Relaxed structures: Fm-3m NiO(100) on F-43m GaSb(110)

3 cells of NiO(100) on 2 of GaSb(110), with [01-1] along [001]; the film is strained by +4.2% and −1.9% in the plane and −0.4% along its normal. The learned potential PET-MAD placed the film on the substrate, for up to three pairs of terminations. DFT then relaxed up to 6 Å on each side of the interface, with the rest of the substrate held and the rest of the film rigid, and the same atoms of each slab alone.

The interface (22 Ga, 54 Ni, 54 O and 22 Sb atoms), relaxed in r2SCAN+rVV10:
152
Lattice="0 6.1097 0 -8.6404 0 0 0 0 56" pbc="T T F"
Sb -6.486 1.736 7.019
Sb -2.166 1.736 7.019
Ga -4.328 0.458 7.799
Ga -0.007 0.458 7.799
Ga -6.476 3.026 9.357
Ga -2.155 3.026 9.357
Sb -8.637 4.568 9.485
Sb -4.317 4.568 9.485
Ga -8.637 0.015 11.627
Ga -4.317 0.015 11.627
Sb -6.477 1.552 11.592
Sb -2.157 1.552 11.592
Ga -6.48 3.055 13.773
Ga -2.16 3.055 13.773
Sb -4.32 4.582 13.773
Sb 0 4.582 13.773
Ga -4.32 0 15.933
Ga 0 0 15.933
Sb -6.48 1.527 15.933
Sb -2.16 1.527 15.933
Ga -6.48 3.055 18.093
Ga -2.16 3.055 18.093
Sb -4.32 4.582 18.093
Sb 0 4.582 18.093
Ga -4.32 0 20.253
Ga 0 0 20.253
Sb -6.48 1.527 20.253
Sb -2.16 1.527 20.253
Ga -6.48 3.055 22.414
Ga -2.16 3.055 22.414
Sb -4.32 4.582 22.414
Sb 0 4.582 22.414
Ga -4.323 0.01 24.585
Sb -6.489 1.552 24.638
Sb -2.156 1.552 24.638
Ga -0.003 6.104 24.595
Sb -4.325 4.546 26.751
Sb -0.005 4.574 26.8
Ga -6.487 2.998 26.912
Ga -2.163 2.998 26.912
Ga -4.326 0.366 28.524
Ga -0.006 0.413 28.593
Sb -6.449 1.702 29.295
Sb -2.203 1.703 29.295
Ni -5.778 1.97 32.221
Ni -2.874 1.97 32.221
O -7.218 0.416 32.291
O -4.326 0.415 32.252
O -1.434 0.416 32.291
Ni -0.006 1.969 32.3
O -7.219 3.499 32.307
O -4.326 3.496 32.273
O -1.433 3.499 32.307
Ni -5.768 5.011 32.294
Ni -2.884 5.011 32.294
Ni -0.006 5.011 32.313
Ni -7.203 0.42 34.319
Ni -4.326 0.423 34.297
Ni -1.449 0.42 34.319
O -5.762 1.94 34.304
O -2.889 1.94 34.304
O -0.006 1.939 34.336
Ni -7.203 3.472 34.328
Ni -4.326 3.466 34.307
Ni -1.448 3.472 34.328
O -5.763 5 34.331
O -2.889 5 34.331
O -0.005 5 34.349
O -7.203 0.411 36.391
O -4.326 0.412 36.383
O -1.448 0.411 36.391
Ni -5.764 1.935 36.379
Ni -2.888 1.935 36.379
Ni -0.005 1.936 36.39
O -7.203 3.462 36.392
O -4.326 3.462 36.385
O -1.448 3.462 36.392
Ni -5.763 4.992 36.385
Ni -2.889 4.992 36.386
Ni -0.005 4.992 36.392
Ni -7.206 0.402 38.446
Ni -4.326 0.402 38.446
Ni -1.446 0.402 38.446
O -5.766 1.929 38.446
O -2.886 1.929 38.446
O -0.005 1.929 38.446
Ni -7.206 3.457 38.446
Ni -4.326 3.457 38.446
Ni -1.446 3.457 38.446
O -5.766 4.984 38.446
O -2.886 4.984 38.446
O -0.005 4.984 38.446
O -7.206 0.396 40.511
O -4.326 0.396 40.511
O -1.446 0.396 40.511
Ni -5.766 1.924 40.511
Ni -2.886 1.924 40.511
Ni -0.005 1.924 40.511
O -7.206 3.451 40.511
O -4.326 3.451 40.511
O -1.446 3.451 40.511
Ni -5.766 4.979 40.511
Ni -2.886 4.979 40.511
Ni -0.005 4.979 40.511
Ni -7.206 0.391 42.576
Ni -4.326 0.391 42.576
Ni -1.446 0.391 42.576
O -5.766 1.919 42.576
O -2.886 1.919 42.576
O -0.005 1.919 42.576
Ni -7.206 3.446 42.576
Ni -4.326 3.446 42.576
Ni -1.446 3.446 42.576
O -5.766 4.973 42.576
O -2.886 4.973 42.576
O -0.005 4.973 42.576
O -7.207 0.391 44.653
O -4.327 0.391 44.653
O -1.446 0.391 44.653
Ni -5.767 1.919 44.669
Ni -2.886 1.919 44.669
Ni -0.006 1.919 44.669
O -7.207 3.447 44.653
O -4.327 3.447 44.653
O -1.447 3.447 44.653
Ni -5.767 4.974 44.67
Ni -2.887 4.974 44.67
Ni -0.006 4.974 44.67
O -5.769 1.919 46.738
O -2.889 1.919 46.738
O -0.009 1.919 46.738
O -5.768 4.974 46.741
O -2.888 4.974 46.741
O -0.008 4.974 46.741
Ni -7.209 0.392 46.759
Ni -4.329 0.392 46.759
Ni -1.449 0.392 46.759
Ni -7.209 3.447 46.759
Ni -4.329 3.447 46.759
Ni -1.448 3.447 46.759
Ni -5.769 1.92 48.839
Ni -2.888 1.92 48.839
Ni -0.008 1.92 48.839
Ni -5.769 4.975 48.841
Ni -2.889 4.975 48.841
Ni -0.009 4.975 48.841
O -7.209 0.392 48.856
O -4.329 0.392 48.856
O -1.448 0.392 48.856
O -7.209 3.447 48.857
O -4.329 3.447 48.857
O -1.449 3.447 48.857

The strained slab of Fm-3m NiO(100) alone (54 Ni and 54 O atoms), relaxed in r2SCAN+rVV10:
108
Lattice="0 6.1097 0 -8.6404 0 0 0 0 30.24" pbc="T T F"
O -7.207 0.421 6.861
O -4.326 0.421 6.861
O -1.446 0.421 6.861
Ni -5.766 1.953 6.877
Ni -2.886 1.953 6.877
Ni -0.006 1.953 6.877
O -7.207 3.476 6.861
O -4.326 3.476 6.861
O -1.446 3.476 6.861
Ni -5.766 5.008 6.877
Ni -2.886 5.008 6.877
Ni -0.006 5.008 6.877
Ni -7.206 0.415 8.903
Ni -4.326 0.415 8.903
Ni -1.446 0.415 8.903
O -5.766 1.941 8.918
O -2.886 1.941 8.918
O -0.006 1.941 8.918
Ni -7.206 3.47 8.903
Ni -4.326 3.47 8.903
Ni -1.446 3.47 8.903
O -5.766 4.995 8.918
O -2.886 4.995 8.918
O -0.006 4.995 8.918
O -7.205 0.414 10.985
O -4.325 0.414 10.985
O -1.445 0.414 10.986
Ni -5.765 1.941 10.982
Ni -2.885 1.941 10.982
Ni -0.005 1.941 10.982
O -7.205 3.469 10.986
O -4.325 3.469 10.985
O -1.445 3.469 10.986
Ni -5.765 4.996 10.982
Ni -2.885 4.996 10.982
Ni -0.005 4.996 10.982
Ni -7.204 0.414 13.056
Ni -4.324 0.414 13.056
Ni -1.444 0.414 13.056
O -5.764 1.941 13.056
O -2.884 1.941 13.056
O -0.004 1.941 13.056
Ni -7.204 3.469 13.056
Ni -4.324 3.469 13.056
Ni -1.444 3.469 13.056
O -5.764 4.996 13.056
O -2.884 4.996 13.056
O -0.004 4.996 13.056
O -7.204 0.409 15.121
O -4.324 0.409 15.121
O -1.444 0.409 15.121
Ni -5.764 1.936 15.121
Ni -2.884 1.936 15.121
Ni -0.004 1.936 15.121
O -7.204 3.463 15.121
O -4.324 3.463 15.121
O -1.444 3.463 15.121
Ni -5.764 4.991 15.121
Ni -2.884 4.991 15.121
Ni -0.004 4.991 15.121
Ni -7.204 0.403 17.186
Ni -4.324 0.403 17.186
Ni -1.444 0.403 17.186
O -5.764 1.931 17.186
O -2.884 1.931 17.186
O -0.004 1.931 17.186
Ni -7.204 3.458 17.186
Ni -4.324 3.458 17.186
Ni -1.444 3.458 17.186
O -5.764 4.986 17.186
O -2.884 4.986 17.186
O -0.004 4.986 17.186
O -7.205 0.403 19.263
O -4.325 0.403 19.263
O -1.445 0.403 19.263
Ni -5.765 1.931 19.279
Ni -2.885 1.931 19.279
Ni -0.005 1.931 19.279
O -7.206 3.459 19.263
O -4.326 3.459 19.263
O -1.445 3.459 19.263
Ni -5.765 4.986 19.28
Ni -2.885 4.986 19.28
Ni -0.005 4.986 19.28
O -5.768 1.932 21.349
O -2.888 1.932 21.349
O -0.007 1.932 21.349
Ni -7.207 0.405 21.369
Ni -4.327 0.405 21.369
Ni -1.447 0.405 21.369
Ni -7.207 3.459 21.369
Ni -4.327 3.459 21.369
Ni -1.447 3.459 21.369
O -5.767 4.986 21.351
O -2.887 4.986 21.351
O -0.006 4.986 21.351
Ni -5.767 1.932 23.449
Ni -2.887 1.932 23.449
Ni -0.007 1.932 23.449
O -7.207 0.404 23.467
O -4.327 0.404 23.467
O -1.447 0.404 23.467
O -7.207 3.46 23.467
O -4.327 3.46 23.467
O -1.447 3.46 23.467
Ni -5.767 4.987 23.451
Ni -2.887 4.987 23.451
Ni -0.007 4.987 23.451
